Relaxed surfaces of In4BiSe3 (I4/mmm)

Miller indices refer to the conventional cell with roughly a = 6.0 Å, c = 11.7 Å. A slab's termination, or an adsorbate's site, needn't be the most stable one. Unless it was free, the lattice is the bulk crystal's, which may come from another functional.

A (001) slab (3 Bi, 12 In and 9 Se atoms), relaxed in r2SCAN+rVV10 with the first 8 atoms held:
24
Lattice="5.9658 0 0 0 5.9658 0 0 0 29.2403" pbc="T T F"
Se 0 0 13.101
In 2.983 0 13.101
In 0 2.983 13.101
Bi 2.983 2.983 13.101
In 0 0 15.932
Se 2.983 0 16.036
Se 0 2.983 16.036
In 2.983 2.983 16.14
Bi 0 0 6.835
In 2.983 0 7.373
In 0 2.983 7.373
Se 2.983 2.983 7.43
In 0 0 9.964
In 2.983 2.983 10.083
Se 2.983 0 10.184
Se 0 2.983 10.184
Bi 0 0 18.907
Se 2.983 2.983 18.984
In 2.983 0 19.191
In 0 2.983 19.191
In 2.983 2.983 21.885
In 0 0 21.967
Se 2.983 0 22.055
Se 0 2.983 22.055

A (301) slab (12 Bi, 48 In and 36 Se atoms), relaxed in r2SCAN+rVV10 with the first 36 atoms held:
96
Lattice="11.9316 0 0 -2.9829 17.8628 0 0 0 26.224" pbc="T T F"
Se 0 5.788 11.151
In 2.983 5.788 11.151
Se 5.966 5.788 11.151
In 8.949 5.788 11.151
In 0 8.58 11.624
In 5.966 8.58 11.624
Se 2.983 8.682 11.642
Se 8.949 8.682 11.642
Bi 0 11.576 12.132
In 2.983 11.576 12.132
Bi 5.966 11.576 12.132
In 8.949 11.576 12.132
Se 2.983 14.471 12.622
Se 8.949 14.471 12.622
In 0 14.573 12.639
In 5.966 14.573 12.639
Se 0 17.365 13.112
In 2.983 17.365 13.112
Se 5.966 17.365 13.112
In 8.949 17.365 13.112
In 2.983 2.294 13.585
In 8.949 2.294 13.585
Se 0 2.396 13.602
Se 5.966 2.396 13.602
In 0 5.29 14.092
Bi 2.983 5.29 14.092
In 5.966 5.29 14.092
Bi 8.949 5.29 14.092
Se 0 8.184 14.583
Se 5.966 8.184 14.583
In 2.983 8.286 14.6
In 8.949 8.286 14.6
In 0 11.078 15.073
Se 2.983 11.078 15.073
In 5.966 11.078 15.073
Se 8.949 11.078 15.073
In -0.087 0.848 7.022
Se 9.014 0.872 7.069
In 2.999 2.95 7.696
Se -0.118 3.604 7.86
Se 6.058 3.587 7.869
In 8.876 3.304 8.014
Bi 8.957 6.275 8.12
Bi 2.987 6.325 8.171
In 5.976 6.285 8.394
In -0.005 6.391 8.417
Se 5.899 9.285 8.732
Se 0.075 9.238 8.753
In 2.987 9.206 8.94
In 8.919 9.298 8.861
Se 3.016 11.996 9.066
In -0.008 12.062 9.138
Se 8.927 12.125 9.067
In 5.949 12.046 9.166
Se 6.01 14.857 9.596
In 5.962 17.719 9.573
Se -0.029 14.885 9.711
In 2.975 14.759 9.818
In 8.941 14.761 9.882
Bi 5.995 0.001 10.198
Bi 8.952 17.816 10.159
In 0.022 17.697 10.323
In 0.005 2.971 10.532
In 5.914 2.97 10.5
Se 3.004 2.919 10.672
Se 8.933 2.861 10.718
Se -0.002 14.007 15.507
Se 5.974 13.96 15.556
In 2.997 13.893 15.688
In 8.897 13.896 15.732
In 5.981 17.035 15.903
Bi 2.986 16.889 16.046
Bi 8.98 16.89 16.044
In 0.002 2.088 16.355
In 5.97 2.121 16.387
Se 8.967 2 16.529
Se 2.973 1.982 16.615
In -0.001 16.991 16.641
In 2.985 4.794 17.068
In 8.937 4.825 17.067
Se 0.007 4.739 17.153
Se 5.967 4.859 17.162
In 5.959 7.666 17.288
In -0.026 7.56 17.36
Se 3.055 7.58 17.488
Se 8.883 7.616 17.487
In 2.976 10.466 17.819
In 8.953 10.568 17.817
Bi -0.007 10.58 18.096
Bi 5.972 10.556 18.054
In -0.062 13.555 18.208
Se 2.864 13.254 18.359
Se 9.047 13.27 18.363
In 5.988 13.913 18.534
Se 0.071 15.992 19.148
In 2.901 16.02 19.188

A (114) slab (5 Bi, 20 In and 15 Se atoms), relaxed in r2SCAN+rVV10 with the first 12 atoms held:
40
Lattice="8.4369 0 0 4.2184 10.2784 0 0 0 26.6772" pbc="T T F"
In 4.218 8.324 12.049
Bi 4.218 3.244 12.134
Se 8.437 3.244 12.134
In 8.437 8.442 12.219
In 2.109 1.512 13.339
In 6.328 1.512 13.339
Se 6.328 6.652 13.339
Se 10.546 6.652 13.339
In 8.437 4.861 14.458
Bi 4.218 10.059 14.543
Se 8.437 10.059 14.543
In 4.218 4.979 14.628
In 8.437 4.672 6.98
Bi 4.218 10.128 7.28
Se 4.218 0.204 7.567
In 6.469 8.94 8.65
In 10.405 8.94 8.65
Se 1.981 3.422 8.771
Se 6.456 3.422 8.771
In 4.218 2.003 9.436
Bi 8.437 6.816 9.449
In 8.437 1.679 9.638
Se 4.218 6.687 9.975
In 2.13 5.117 10.943
In 6.307 5.117 10.943
Se 6.283 10.053 11.105
Se 10.591 10.053 11.105
Se 2.268 3.254 15.682
Se 6.169 3.254 15.682
In 6.351 8.356 15.942
In 10.523 8.356 15.942
In 4.218 1.393 16.694
Se 4.218 6.602 16.818
Bi 8.437 6.473 17.049
In 8.437 2 17.794
Se 2.258 0.058 17.977
Se 6.179 0.058 17.977
In 2.381 4.675 18.23
In 6.056 4.675 18.23
In 8.437 8.757 19.353

A (301) slab (12 Bi, 48 In and 36 Se atoms), relaxed in r2SCAN+rVV10 with the first 36 atoms held:
96
Lattice="5.9658 0 0 0 35.7257 0 0 0 26.224" pbc="T T F"
Se 0 5.788 11.151
In 2.983 5.788 11.151
In 0 23.651 11.151
Se 2.983 23.651 11.151
In 0 8.58 11.624
Se 2.983 8.682 11.642
In 2.983 26.443 11.624
Se 0 26.545 11.642
Bi 0 11.576 12.132
In 2.983 11.576 12.132
In 0 29.439 12.132
Bi 2.983 29.439 12.132
Se 2.983 14.471 12.622
In 0 14.573 12.639
Se 0 32.333 12.622
In 2.983 32.436 12.639
Se 0 17.365 13.112
In 2.983 17.365 13.112
In 0 35.228 13.112
Se 2.983 35.228 13.112
In 2.983 2.294 13.585
Se 0 2.396 13.602
In 0 20.157 13.585
Se 2.983 20.259 13.602
In 0 5.29 14.092
Bi 2.983 5.29 14.092
Bi 0 23.153 14.092
In 2.983 23.153 14.092
Se 0 8.184 14.583
In 2.983 8.286 14.6
Se 2.983 26.047 14.583
In 0 26.149 14.6
In 0 11.078 15.073
Se 2.983 11.078 15.073
Se 0 28.941 15.073
In 2.983 28.941 15.073
In 0 0.683 7.069
Se 2.983 0.824 7.106
Se 0 3.468 7.841
In 0 20.219 7.933
Se 2.983 21.38 7.904
In 2.983 3.293 7.988
Bi 2.983 6.279 8.127
Bi 0 24.232 8.155
In 0 6.334 8.383
In 2.983 24.045 8.383
Se 2.983 27.107 8.718
Se 0 9.169 8.792
In 2.983 9.281 8.895
In 0 27.057 8.936
In 0 12.058 9.111
Se 2.983 12.073 9.066
Se 0 29.813 9.051
In 2.983 29.829 9.156
Se 2.983 32.619 9.577
In 2.983 35.537 9.674
In 2.983 14.779 9.849
Se 0 14.921 9.768
In 0 32.558 9.828
In 0 17.691 10.242
Bi 2.983 17.885 10.178
Bi 0 35.642 10.172
In 2.983 20.85 10.517
In 0 2.937 10.571
Se 2.983 2.852 10.696
Se 0 20.866 10.787
Se 2.983 31.727 15.437
Se 0 14.014 15.528
In 2.983 13.93 15.654
In 0 31.742 15.707
Bi 0 34.708 16.046
In 2.983 34.901 15.982
Bi 2.983 16.95 16.052
In 0 2.087 16.375
In 2.983 20.035 16.396
Se 2.983 1.946 16.456
In 0 17.055 16.55
Se 0 19.973 16.647
In 2.983 4.808 17.113
In 0 22.763 17.068
Se 0 4.793 17.158
Se 2.983 22.779 17.173
In 0 7.586 17.329
In 2.983 25.535 17.288
Se 2.983 7.698 17.433
Se 0 25.486 17.506
In 2.983 10.533 17.841
In 0 28.548 17.841
Bi 0 10.588 18.097
Bi 2.983 28.36 18.069
In 0 13.574 18.236
Se 0 31.212 18.32
In 2.983 32.373 18.291
Se 2.983 13.399 18.383
Se 0 16.042 19.118
In 2.983 16.184 19.155

A (321) slab (7 Bi, 28 In and 21 Se atoms), relaxed in r2SCAN+rVV10 with the first 20 atoms held:
56
Lattice="7.2291 0 0 2.1502 17.6405 0 0 0 25.5193" pbc="T T F"
In 4.774 8.375 10.931
Se 5.765 17.136 10.916
In 5.998 1.159 11.326
Se 7.073 9.979 11.326
Se 1.153 2.822 11.736
In 2.144 11.584 11.721
In 3.537 4.485 12.145
Bi 4.612 13.305 12.145
Se 5.92 6.148 12.555
In 7.08 15.027 12.569
In 1.075 7.811 12.964
Se 2.15 16.632 12.964
In 2.3 0.596 13.36
Se 3.459 9.475 13.374
Bi 4.768 2.318 13.784
In 5.843 11.138 13.784
In 7.235 4.039 14.208
Se 8.226 12.801 14.193
Se 2.306 5.644 14.603
In 3.381 14.464 14.603
In 5.797 2.481 7.08
Bi 7.226 11.032 7.06
In 3.568 5.339 7.698
Se 0.869 3.909 7.944
In 2.245 12.511 8.123
Se 4.341 14.121 8.053
In 6.768 15.828 8.552
Se 5.893 7.228 8.73
Bi 0.016 0.073 8.821
In 8.074 8.925 8.935
In 2.189 1.985 9.407
In 5.776 12.122 9.428
Se 3.489 10.461 9.48
Se 4.628 3.291 9.665
In 6.995 5.131 10.1
Se 8.185 13.763 10.235
In 3.343 15.514 10.419
Bi 2.292 6.728 10.474
Se 5.751 16.213 14.857
In 4.615 7.237 15.107
Bi 7.192 8.862 15.349
In 5.991 0.12 15.604
Se 1.08 1.821 15.668
In 2.308 10.566 16.042
Se 4.484 12.321 16.222
Se 5.96 5.036 16.538
In 7.088 13.706 16.651
In 3.319 3.738 17.04
In 4.631 17.464 17.062
Bi 2.242 15.635 17.158
In 1.254 6.398 17.3
In 5.756 10.321 17.423
Se 3.75 8.669 17.513
Se 4.596 1.255 17.81
In 7.093 2.913 18.187
Se 7.913 11.5 18.206

A (310) slab (6 Bi, 24 In and 18 Se atoms), relaxed in r2SCAN+rVV10 with the first 16 atoms held:
48
Lattice="11.1104 0 0 -4.9063 9.9684 0 0 0 24.836" pbc="T T F"
In 3.098 1.407 11.003
Bi 4.704 3.987 11.003
In 6.309 6.567 11.003
Se -3.305 8.972 11.003
Se 5.555 0 11.946
In 7.106 2.492 11.946
Se -2.453 4.984 11.946
In -0.902 7.476 11.946
Bi 9.509 0.997 12.89
In 0.004 3.577 12.89
Se 1.5 5.981 12.89
In 2.997 8.385 12.89
Se 2.352 1.994 13.833
In 3.903 4.486 13.833
Se 5.454 6.978 13.833
In -4.105 9.47 13.833
Bi 10.985 0.078 7.142
Se 2.967 5.068 7.192
In 1.722 2.572 7.531
In 4.657 7.288 7.531
In 5.528 3.475 7.604
Se 3.878 0.975 8.347
Se 7.042 6.059 8.347
In -2.732 8.615 8.32
Bi -0.189 7.033 9.06
Se 7.905 1.995 9.18
In -1.827 4.438 9.287
In 1.416 9.648 9.287
In 2.311 5.477 9.836
In 10.186 0.575 9.994
Se 0.797 2.993 10.161
Se 3.871 7.932 10.161
Se 6.291 3 14.646
Bi -1.7 7.973 14.756
In 4.987 0.461 14.892
In 7.993 5.29 14.892
Se -0.781 3.975 15.503
In 0.731 6.46 15.476
Se 2.293 8.914 15.503
In 8.692 1.505 16.509
In 1.762 2.255 16.529
In 4.959 7.392 16.529
Se -4.757 9.876 16.732
Bi 2.953 5.077 16.799
In 5.434 3.533 17.135
Se 4.3 1.141 17.466
Se 7.079 5.606 17.466
In -2.483 8.46 17.882

A (312) slab (6 Bi, 24 In and 18 Se atoms), relaxed in r2SCAN+rVV10 with the first 16 atoms held:
48
Lattice="7.2291 0 0 -2.6173 16.092 0 0 0 24.3702" pbc="T T F"
Se 1.153 1.811 10.822
Bi 2.306 5.834 10.822
Se 3.459 9.857 10.822
Se 4.612 13.88 10.822
In 3.537 3.27 11.72
In -1.387 11.316 11.72
In -0.318 15.287 11.689
In 4.774 7.344 11.752
Bi 4.768 0.705 12.618
Se 5.92 4.728 12.618
Se -0.156 8.751 12.618
Se 0.997 12.774 12.618
In 0.006 2.216 13.548
In 1.075 6.187 13.516
In 2.144 10.159 13.485
In 3.381 14.233 13.516
Se 2.619 8.077 7.11
Bi 0.121 0.086 7.169
Se 1.495 4.139 7.227
Se 3.455 12.037 7.431
In 3.45 5.735 8.117
In -1.66 13.602 8.221
In 2.23 1.787 8.302
In 4.392 9.653 8.275
Se 4.717 2.879 9.038
Se 5.854 6.85 8.981
Bi -0.228 11.008 8.997
Se 1.018 14.867 9.244
In 1.073 8.305 9.395
In -0.104 4.416 9.528
In 5.875 0.404 9.751
In 2.285 12.503 9.801
Se -1.49 15.71 14.241
Se 2.342 3.769 14.297
Se 3.405 7.65 14.304
Bi 4.632 11.625 14.453
In 4.843 5.009 15.098
In -0.034 13.149 15.123
In -1.19 9.014 15.196
In 3.462 1.106 15.74
Se 6.136 2.534 16.107
Se 1.021 10.583 16.057
Se 2.083 14.532 16.14
Bi -0.075 6.515 16.3
In 4.594 16.028 16.93
In 2.63 8.348 17.009
In 1.438 3.555 17.06
In 3.207 12.122 17.303

A (301) slab (6 Bi, 24 In and 18 Se atoms), relaxed in r2SCAN+rVV10 with the first 20 atoms held:
48
Lattice="5.9658 0 0 -2.9829 17.8628 0 0 0 25.7512" pbc="T T F"
Se 2.983 2.894 10.661
In 0 2.996 10.678
Se 0 5.788 11.151
In 2.983 5.788 11.151
In 0 8.58 11.624
Se 2.983 8.682 11.642
Bi 0 11.576 12.132
In 2.983 11.576 12.132
Se 2.983 14.471 12.622
In 0 14.573 12.639
Se 0 17.365 13.112
In 2.983 17.365 13.112
In 2.983 2.294 13.585
Se 0 2.396 13.602
In 0 5.29 14.092
Bi 2.983 5.29 14.092
Se 0 8.184 14.583
In 2.983 8.286 14.6
In 0 11.078 15.073
Se 2.983 11.078 15.073
In 0.02 0.774 7.101
Se 2.99 0.833 7.133
Se -0.011 3.525 7.861
In 3.066 3.324 7.968
Bi 2.966 6.3 8.109
In -0.015 6.373 8.386
Se -0.006 9.225 8.747
In 2.983 9.3 8.889
In -0.004 12.08 9.142
Se 2.98 12.106 9.081
Se -0.002 14.914 9.665
In -0.001 17.757 9.731
In 2.983 14.787 9.853
Bi 2.981 17.858 10.187
Se -0.002 13.863 15.436
In 3.01 13.925 15.635
Bi 2.982 16.888 16.036
In -0.002 17.144 16.012
In 0.017 2.151 16.423
Se 2.98 2.06 16.503
In 3.037 4.948 17.096
Se -0.001 4.942 17.21
In 0.183 7.66 17.262
Se 2.953 7.721 17.44
In 2.93 10.866 17.866
Bi -0.052 10.441 18.059
In 0.022 14.679 18.224
Se 2.979 13.523 18.269

A (101) slab (6 Bi, 24 In and 18 Se atoms), relaxed in r2SCAN+rVV10 with the first 20 atoms held:
48
Lattice="7.2291 0 0 -2.3059 10.8685 0 0 0 30.4628" pbc="T T F"
Se 1.153 2.752 12.549
Se 3.615 8.187 12.549
In 2.468 5.431 12.596
In -2.3 10.866 12.596
In 3.537 1.673 13.878
Se 4.768 4.39 13.878
In -1.231 7.107 13.878
Se 0 9.824 13.878
Se 5.92 0.593 15.208
In -0.162 3.348 15.161
Se 1.153 6.027 15.208
In 2.3 8.782 15.161
Bi 2.306 2.23 16.538
In 3.537 4.947 16.538
Bi 4.768 7.664 16.538
In -1.231 10.381 16.538
In 4.774 1.112 17.914
Se 5.92 3.867 17.867
In 0.006 6.546 17.914
Se 1.153 9.302 17.867
In 4.94 4.229 7.235
Se 3.952 1.573 7.399
In 1.415 5.914 8.233
Se 0.187 2.984 8.506
Se 2.841 8.756 8.513
In 6.032 0.522 8.71
In 2.442 2.026 9.607
Se 3.649 4.917 9.909
Se -1.184 10.392 9.922
In 4.66 7.617 10.041
In 1.312 9.26 10.842
In 6.21 3.765 10.956
Bi -0.004 6.567 11.132
Bi 4.747 1.184 11.319
Se 6.994 0.122 19.103
Se 2.266 5.499 19.068
In 3.53 8.269 19.285
In 1.043 2.787 19.38
Se 3.407 1.553 20.217
Se -1.17 7.237 20.316
In 4.81 4.368 20.581
In 0.264 9.681 20.678
In 1.019 6.111 21.53
In 6.084 0.593 21.847
Bi 2.612 8.568 22.05
Bi 0.208 3.359 22.199
Se -1.097 10.465 22.803
In 2.948 1.788 23.075

A (101) slab (8 Bi, 32 In and 24 Se atoms), relaxed in r2SCAN+rVV10 with the first 18 atoms held:
64
Lattice="7.2291 0 0 -2.3059 10.8685 0 0 0 35.7814" pbc="T T F"
Se 5.92 0.593 15.208
Se 1.153 6.027 15.208
Bi 2.306 2.23 16.538
In 3.537 4.947 16.538
Bi 4.768 7.664 16.538
In -1.231 10.381 16.538
In 4.774 1.112 17.914
Se 5.92 3.867 17.867
In 0.006 6.546 17.914
Se 1.153 9.302 17.867
Se 7.073 0.071 19.197
In 1.075 2.788 19.197
Se 2.306 5.505 19.197
In 3.537 8.222 19.197
Se 3.459 1.708 20.527
In 4.606 4.463 20.48
Se -1.309 7.142 20.527
In -0.162 9.897 20.48
In 5.078 4.219 7.204
Se 4.089 1.558 7.319
In 1.561 5.875 8.149
Se 0.294 2.962 8.499
Se 2.928 8.745 8.496
In 6.11 0.514 8.731
In 2.592 1.999 9.508
Se 3.753 4.884 9.883
Se -1.066 10.359 9.88
In 4.74 7.618 10.041
In 1.442 9.233 10.835
In 6.315 3.73 10.934
Bi 0.099 6.545 11.036
Bi 4.806 1.174 11.345
In 2.55 5.346 12.505
Se 3.681 8.19 12.541
In -2.155 10.855 12.486
Se 1.214 2.738 12.64
In -1.131 7.066 13.774
In 3.579 1.657 13.937
Se 0.018 9.832 13.937
Se 4.804 4.387 13.962
In -0.124 3.338 15.104
In 2.297 8.788 15.174
In 5.86 0.62 21.932
Bi -0.173 3.335 21.867
In 1.121 6.028 21.854
Bi 2.313 8.776 21.889
In 2.389 2.217 23.121
Se -1.296 10.4 23.149
Se 3.489 4.95 23.181
In 4.825 7.685 23.164
Se 4.534 1.23 24.439
Se -0.184 6.602 24.372
In 1.095 9.369 24.621
In 5.842 3.883 24.7
Se 0.985 2.622 25.441
Se 3.639 8.345 25.594
In 2.368 5.455 25.914
In -2.186 10.788 25.98
In -1.425 7.214 26.82
In 3.558 1.748 27.254
Bi 0.156 9.664 27.368
Bi 5.092 4.454 27.528
Se 5.987 0.756 28.086
In 0.587 2.871 28.29

A (312) slab (6 Bi, 24 In and 18 Se atoms), relaxed in r2SCAN+rVV10 with the first 20 atoms held:
48
Lattice="7.2291 0 0 -2.6173 16.092 0 0 0 25.2682" pbc="T T F"
In 3.537 5.482 10.822
In 4.606 9.453 10.79
In -1.387 13.528 10.822
In 2.468 1.51 10.854
Se 4.768 2.917 11.72
Se 5.92 6.94 11.72
Bi -0.156 10.963 11.72
Se 0.997 14.986 11.72
In 5.998 0.353 12.618
In -0.162 4.324 12.587
In 1.075 8.399 12.618
In 2.312 12.473 12.65
Se 1.153 1.811 13.516
Bi 2.306 5.834 13.516
Se 3.459 9.857 13.516
Se 4.612 13.88 13.516
In 3.537 3.27 14.414
In 4.774 7.344 14.446
In -1.387 11.316 14.414
In -0.318 15.287 14.383
In -1.09 15.753 7.051
In 3.129 8.585 7.3
Bi 4.814 5.134 8.086
Se -1.449 9.192 8.305
Se -0.029 13.304 8.261
Se 3.657 1.048 8.391
In 1.097 10.735 8.639
In 5.915 2.689 9.185
In -0.342 6.865 9.174
In 1.991 14.698 9.232
Bi 7.177 0.025 9.864
Se 2.188 7.816 9.964
Se 1.201 3.867 10.138
Se 3.481 12.077 10.157
Se 0.911 12.821 15.142
Se -0.122 8.749 15.331
Bi 4.818 0.66 15.392
Se 5.941 4.847 15.362
In 2.324 9.975 16.015
In 0.169 2.125 16.066
In 3.683 14.204 16.15
In 1.104 6.107 16.168
Se -1.399 15.721 16.911
Se 2.04 3.739 17.095
Se 3.133 7.568 17.102
Bi 4.574 11.601 17.118
In 0.175 13.479 17.869
In 4.529 5.12 17.972

A (211) slab (8 Bi, 32 In and 24 Se atoms), relaxed in r2SCAN+rVV10 with the first 28 atoms held:
64
Lattice="13.17 0 0 5.4048 12.1959 0 0 0 24.8666" pbc="T T F"
Se 5.319 4.938 10.482
In 11.997 4.897 10.505
In 8.114 10.995 10.505
Se 14.607 11.036 10.482
In 7.936 3.779 11.132
Se 14.521 3.779 11.132
Se 10.639 9.877 11.132
In 17.224 9.877 11.132
Se 10.553 2.619 11.783
In 3.876 2.66 11.76
Se 6.67 8.717 11.783
In 13.163 8.758 11.76
Bi 6.585 1.459 12.433
In 13.17 1.459 12.433
In 9.287 7.557 12.433
Bi 15.872 7.557 12.433
Se 2.617 0.299 13.084
In 9.294 0.258 13.107
In 5.412 6.356 13.107
Se 11.904 6.397 13.084
Se 7.936 5.238 13.734
In 14.521 5.238 13.734
In 10.639 11.336 13.734
Se 17.224 11.336 13.734
Se 3.968 4.078 14.385
In 10.461 4.119 14.362
In 6.578 10.217 14.362
Se 13.256 10.176 14.385
Bi 2.908 4.462 7.093
In 5.414 10.487 7.099
In 14.488 9.441 7.971
Se 11.861 3.641 8.087
Se 7.867 9.492 8.118
In 10.738 8.782 8.303
In 5.21 3.173 8.355
Se 7.782 2.224 8.52
In 14.304 2.652 8.552
Se 4.13 8.3 8.594
Se 4.186 0.815 9.143
In 10.521 1.534 9.209
Se 13.33 7.167 9.391
In 6.598 7.458 9.377
In 2.697 6.074 9.589
Bi 0.066 0.097 9.801
In 6.697 0.085 9.868
Bi 9.278 6.119 9.853
Bi 13.179 2.897 15.013
In 15.76 8.931 14.999
Bi 9.221 8.919 15.065
In 6.59 2.942 15.277
In 2.689 1.558 15.49
Se 9.128 1.849 15.476
In 11.936 7.482 15.658
Se 5.101 8.201 15.724
Se 5.157 0.716 16.273
In 8.154 6.364 16.315
Se 14.675 6.792 16.346
In 4.077 5.843 16.511
In 11.719 0.235 16.563
Se 6.825 11.72 16.748
Se 10.597 5.375 16.779
In 13.374 11.771 16.896
Bi 6.379 4.554 17.774
In 9.278 10.725 17.768
